Relaxed structures from a DFT study of Al(CH3)3 adsorbed on Ni(111)

They can include metastable forms and reference structures, such as a clean host or a free molecule. Learned potentials proposed many of the starting structures, and made any amorphous part.

A slab (AlC3H9Ni64, net moment 38.5 μB), relaxed in rev-vdW-DF2 with the first 32 atoms held:
77
Lattice="9.8909 0 0 -4.9455 8.5658 0 0 0 25" pbc="T T F"
Ni 0 0 6
Ni 2.473 0 6
Ni 4.946 0 6
Ni 7.418 0 6
Ni -1.236 2.141 6
Ni 1.236 2.141 6
Ni 3.709 2.141 6
Ni 6.182 2.141 6
Ni -2.473 4.283 6
Ni 0 4.283 6
Ni 2.473 4.283 6
Ni 4.946 4.283 6
Ni -3.709 6.424 6
Ni -1.236 6.424 6
Ni 1.236 6.424 6
Ni 3.709 6.424 6
Ni 0 1.428 8.019
Ni 2.473 1.428 8.019
Ni 4.946 1.428 8.019
Ni 7.418 1.428 8.019
Ni -1.236 3.569 8.019
Ni 1.236 3.569 8.019
Ni 3.709 3.569 8.019
Ni 6.182 3.569 8.019
Ni -2.473 5.71 8.019
Ni 0 5.71 8.019
Ni 2.473 5.71 8.019
Ni 4.946 5.71 8.019
Ni -3.709 7.852 8.019
Ni -1.236 7.852 8.019
Ni 1.236 7.852 8.019
Ni 3.709 7.852 8.019
Ni 1.241 0.713 10.028
Ni 3.72 0.713 10.032
Ni 6.2 0.701 10.043
Ni 8.655 0.712 10.049
Ni 4.954 2.849 10.025
Ni 7.429 2.849 10.036
Ni 2.475 2.858 10.031
Ni -1.228 4.993 10.027
Ni 1.241 4.99 10.02
Ni 3.708 5.001 10.032
Ni 6.185 4.992 10.024
Ni -2.467 7.138 10.028
Ni 0.004 7.14 10.013
Ni 4.946 7.133 10.027
Ni -0.01 2.844 10.058
Ni 2.484 7.158 10.057
Ni 1.263 2.142 12.027
Ni 3.71 2.144 12.028
Ni 6.152 2.15 12.006
Ni -2.469 4.298 12.014
Ni 0.009 4.288 12.03
Ni 2.468 4.285 12.04
Ni 4.951 4.28 12.017
Ni -3.695 6.418 12.017
Ni -1.229 6.422 12.023
Ni 1.232 6.416 11.996
Ni -4.903 8.549 12.007
Ni -2.458 8.562 12.029
Ni 0 8.554 12.022
Ni -1.226 2.135 12.106
Ni 3.719 6.414 12.061
Ni 7.446 0.016 12.201
C 7.962 1.111 13.835
H 8.514 2.114 13.897
Al 2.195 6.864 14.14
H 7.017 1.319 14.366
H 8.605 0.469 14.463
H 4.772 6.128 14.495
H -0.025 8.019 14.916
C 3.837 6.222 15.068
C 0.701 7.318 15.356
H 3.604 5.225 15.481
H 0.149 6.4 15.617
H 4.027 6.905 15.916
H 1.091 7.754 16.291

A slab (AlC3H9Ni64, net moment 38.7 μB), relaxed in rev-vdW-DF2 with the first 32 atoms held:
77
Lattice="9.8909 0 0 -4.9455 8.5658 0 0 0 25" pbc="T T F"
Ni 0 0 6
Ni 2.473 0 6
Ni 4.946 0 6
Ni 7.418 0 6
Ni -1.236 2.141 6
Ni 1.236 2.141 6
Ni 3.709 2.141 6
Ni 6.182 2.141 6
Ni -2.473 4.283 6
Ni 0 4.283 6
Ni 2.473 4.283 6
Ni 4.946 4.283 6
Ni -3.709 6.424 6
Ni -1.236 6.424 6
Ni 1.236 6.424 6
Ni 3.709 6.424 6
Ni 0 1.428 8.019
Ni 2.473 1.428 8.019
Ni 4.946 1.428 8.019
Ni 7.418 1.428 8.019
Ni -1.236 3.569 8.019
Ni 1.236 3.569 8.019
Ni 3.709 3.569 8.019
Ni 6.182 3.569 8.019
Ni -2.473 5.71 8.019
Ni 0 5.71 8.019
Ni 2.473 5.71 8.019
Ni 4.946 5.71 8.019
Ni -3.709 7.852 8.019
Ni -1.236 7.852 8.019
Ni 1.236 7.852 8.019
Ni 3.709 7.852 8.019
Ni 3.707 0.711 10.029
Ni 6.19 0.709 10.027
Ni 8.671 0.701 10.049
Ni 0.006 2.85 10.02
Ni 7.424 2.849 10.03
Ni 2.479 2.851 10.019
Ni 4.947 2.859 10.029
Ni -1.236 4.996 10.026
Ni 1.244 4.995 10.019
Ni 6.181 4.992 10.01
Ni -2.47 7.141 10.01
Ni 0.008 7.137 10.03
Ni 2.492 7.13 10.049
Ni 1.223 0.695 10.053
Ni 3.719 5.018 10.053
Ni 4.928 7.148 10.099
Ni 4.943 0.002 12.028
Ni 7.398 0.012 12.002
Ni 3.719 2.135 12.025
Ni 6.179 2.142 12.029
Ni -1.245 2.161 12.01
Ni 1.262 2.156 12
Ni -2.466 4.281 12.026
Ni -0.001 4.283 12.015
Ni 2.472 4.253 11.999
Ni 4.967 4.273 12.023
Ni -3.663 6.397 11.981
Ni -1.232 6.42 12.026
Ni 1.215 6.422 12.009
Ni -2.454 8.552 12.023
Ni 0.013 0.054 12.246
Ni 3.669 6.385 12.246
Al 5.15 7.02 14.001
H -0.759 1.515 14.112
H 2.021 6.335 14.118
C -0.091 0.639 14.231
C 3.112 6.179 14.233
H 0.873 1.009 14.613
H 3.265 5.154 14.605
H 9.297 0.122 15.082
H 3.319 6.861 15.092
H 6.241 5.369 15.619
C 6.118 6.463 15.612
H -2.765 6.906 15.618
H 5.609 6.757 16.544

A slab (AlC3H9Ni64, net moment 38.8 μB), relaxed in rev-vdW-DF2 with the first 32 atoms held:
77
Lattice="9.8909 0 0 -4.9455 8.5658 0 0 0 25" pbc="T T F"
Ni 0 0 6
Ni 2.473 0 6
Ni 4.946 0 6
Ni 7.418 0 6
Ni -1.236 2.141 6
Ni 1.236 2.141 6
Ni 3.709 2.141 6
Ni 6.182 2.141 6
Ni -2.473 4.283 6
Ni 0 4.283 6
Ni 2.473 4.283 6
Ni 4.946 4.283 6
Ni -3.709 6.424 6
Ni -1.236 6.424 6
Ni 1.236 6.424 6
Ni 3.709 6.424 6
Ni 0 1.428 8.019
Ni 2.473 1.428 8.019
Ni 4.946 1.428 8.019
Ni 7.418 1.428 8.019
Ni -1.236 3.569 8.019
Ni 1.236 3.569 8.019
Ni 3.709 3.569 8.019
Ni 6.182 3.569 8.019
Ni -2.473 5.71 8.019
Ni 0 5.71 8.019
Ni 2.473 5.71 8.019
Ni 4.946 5.71 8.019
Ni -3.709 7.852 8.019
Ni -1.236 7.852 8.019
Ni 1.236 7.852 8.019
Ni 3.709 7.852 8.019
Ni 3.714 0.713 10.018
Ni 0.01 2.846 10.011
Ni 2.474 2.846 10.029
Ni 4.954 2.846 10.028
Ni 7.419 2.847 10.01
Ni -1.23 4.988 10.027
Ni 1.245 4.996 10.03
Ni 3.715 4.997 10.028
Ni 6.184 4.996 10.03
Ni -2.469 7.136 10.019
Ni 0.007 7.137 10.019
Ni 2.481 7.151 10.048
Ni 4.949 7.15 10.048
Ni 1.22 0.702 10.053
Ni 6.21 0.703 10.053
Ni 8.66 0.684 10.098
Ni 2.507 0.003 12
Ni 4.924 0.005 11.999
Ni 3.714 2.144 12.025
Ni -1.232 2.182 11.981
Ni 1.238 2.154 12.022
Ni 6.189 2.156 12.021
Ni -2.465 4.279 12.025
Ni 0.005 4.278 12.026
Ni 2.479 4.27 12.029
Ni 4.95 4.271 12.029
Ni -3.689 6.398 12.01
Ni -1.229 6.412 12.015
Ni 1.23 6.399 12.009
Ni 3.715 6.393 12.002
Ni -4.885 8.537 12.242
Ni 2.425 8.54 12.245
Al 8.665 0.937 13.999
H -3.982 7.143 14.104
H 1.562 7.127 14.124
C -4.43 8.149 14.23
C 1.964 8.155 14.225
H 1.301 0.245 14.626
H 6.093 0.233 14.586
H 4.756 7.946 15.071
H 2.657 8.01 15.088
C 8.669 2.042 15.619
H -0.356 2.722 15.606
H 7.762 2.665 15.654
H 8.714 1.446 16.545

A slab (AlC3H9Ni64, net moment 38.8 μB), relaxed in rev-vdW-DF2 with the first 32 atoms held:
77
Lattice="9.8909 0 0 -4.9455 8.5658 0 0 0 25" pbc="T T F"
Ni 0 0 6
Ni 2.473 0 6
Ni 4.946 0 6
Ni 7.418 0 6
Ni -1.236 2.141 6
Ni 1.236 2.141 6
Ni 3.709 2.141 6
Ni 6.182 2.141 6
Ni -2.473 4.283 6
Ni 0 4.283 6
Ni 2.473 4.283 6
Ni 4.946 4.283 6
Ni -3.709 6.424 6
Ni -1.236 6.424 6
Ni 1.236 6.424 6
Ni 3.709 6.424 6
Ni 0 1.428 8.019
Ni 2.473 1.428 8.019
Ni 4.946 1.428 8.019
Ni 7.418 1.428 8.019
Ni -1.236 3.569 8.019
Ni 1.236 3.569 8.019
Ni 3.709 3.569 8.019
Ni 6.182 3.569 8.019
Ni -2.473 5.71 8.019
Ni 0 5.71 8.019
Ni 2.473 5.71 8.019
Ni 4.946 5.71 8.019
Ni -3.709 7.852 8.019
Ni -1.236 7.852 8.019
Ni 1.236 7.852 8.019
Ni 3.709 7.852 8.019
Ni 1.225 0.705 10.047
Ni 3.714 0.714 10.02
Ni 6.204 0.705 10.048
Ni 0 2.848 10.022
Ni 7.428 2.847 10.023
Ni 2.473 2.851 10.026
Ni 4.954 2.851 10.025
Ni -1.231 4.992 10.027
Ni 1.246 5 10.029
Ni 3.714 4.99 10.004
Ni 6.183 5 10.027
Ni -2.47 7.135 10.024
Ni 0.008 7.135 10.025
Ni 2.476 7.16 10.049
Ni 4.954 7.16 10.049
Ni 8.66 0.69 10.107
Ni 3.713 2.148 12.019
Ni -1.233 2.177 12.014
Ni 1.25 2.163 12.006
Ni 6.175 2.165 12.005
Ni -2.469 4.292 12.024
Ni 0.008 4.292 12.025
Ni 2.483 4.286 12.023
Ni 4.944 4.287 12.022
Ni -3.699 6.411 12.028
Ni -1.23 6.416 12.024
Ni 1.238 6.412 12.026
Ni 3.716 6.396 11.971
Ni -2.441 8.559 12.001
Ni -0.021 8.561 12
Ni 0.059 0.018 12.255
Ni 7.372 0.02 12.254
Al 3.717 7.599 14.012
H 6.406 1.309 14.107
H 0.959 1.371 14.136
C 0.531 0.357 14.246
C 6.924 0.344 14.266
H -3.616 8.259 14.61
H 1.239 8.209 14.683
H -0.161 0.523 15.106
H 7.624 0.619 15.089
H 2.859 5.787 15.598
H 4.632 5.841 15.629
C 3.726 6.466 15.612
H 3.692 7.047 16.548

A slab (AlC3H9Ni64, net moment 37.7 μB), relaxed in rev-vdW-DF2 with the first 32 atoms held:
77
Lattice="9.8909 0 0 -4.9455 8.5658 0 0 0 25" pbc="T T F"
Ni 0 0 6
Ni 2.473 0 6
Ni 4.946 0 6
Ni 7.418 0 6
Ni -1.236 2.141 6
Ni 1.236 2.141 6
Ni 3.709 2.141 6
Ni 6.182 2.141 6
Ni -2.473 4.283 6
Ni 0 4.283 6
Ni 2.473 4.283 6
Ni 4.946 4.283 6
Ni -3.709 6.424 6
Ni -1.236 6.424 6
Ni 1.236 6.424 6
Ni 3.709 6.424 6
Ni 0 1.428 8.019
Ni 2.473 1.428 8.019
Ni 4.946 1.428 8.019
Ni 7.418 1.428 8.019
Ni -1.236 3.569 8.019
Ni 1.236 3.569 8.019
Ni 3.709 3.569 8.019
Ni 6.182 3.569 8.019
Ni -2.473 5.71 8.019
Ni 0 5.71 8.019
Ni 2.473 5.71 8.019
Ni 4.946 5.71 8.019
Ni -3.709 7.852 8.019
Ni -1.236 7.852 8.019
Ni 1.236 7.852 8.019
Ni 3.709 7.852 8.019
Ni 1.241 0.701 10.041
Ni 3.711 0.708 10.02
Ni 6.198 0.7 10.033
Ni 8.657 0.71 10.042
Ni 7.43 2.848 10.035
Ni -0.003 2.853 10.047
Ni 2.48 2.85 10.018
Ni 4.954 2.863 10.039
Ni -1.226 4.992 10.017
Ni 1.24 4.994 10.018
Ni 3.716 4.999 10.03
Ni 6.187 4.995 10.037
Ni -2.482 7.131 10.041
Ni 0.006 7.136 10.011
Ni 4.953 7.141 10.049
Ni 2.49 7.141 10.055
Ni 4.951 0.02 12.018
Ni 3.713 2.129 12.022
Ni 6.169 2.144 12.008
Ni 1.276 2.152 12.011
Ni -2.434 4.263 12.005
Ni 0.01 4.289 12.042
Ni 2.453 4.261 12.007
Ni -1.248 6.402 12.017
Ni 1.256 6.406 12.019
Ni -2.449 8.561 12.038
Ni 0.012 0.032 12.075
Ni 7.424 0.002 12.115
Ni -1.23 2.139 12.096
Ni 4.956 4.259 12.079
Ni -3.69 6.421 12.081
Ni 3.708 6.39 12.065
C 4.95 5.683 13.614
C 8.709 0.743 13.66
Al -0.025 7.128 13.87
H 4.963 4.651 14.048
H 4.045 6.18 14.046
H 5.837 6.209 14.049
H 7.837 0.222 14.12
H 9.627 0.246 14.064
H 8.714 1.776 14.091
C 0.021 7.161 15.83
H -0.343 6.208 16.244
H 1.047 7.323 16.196
H -0.613 7.973 16.218
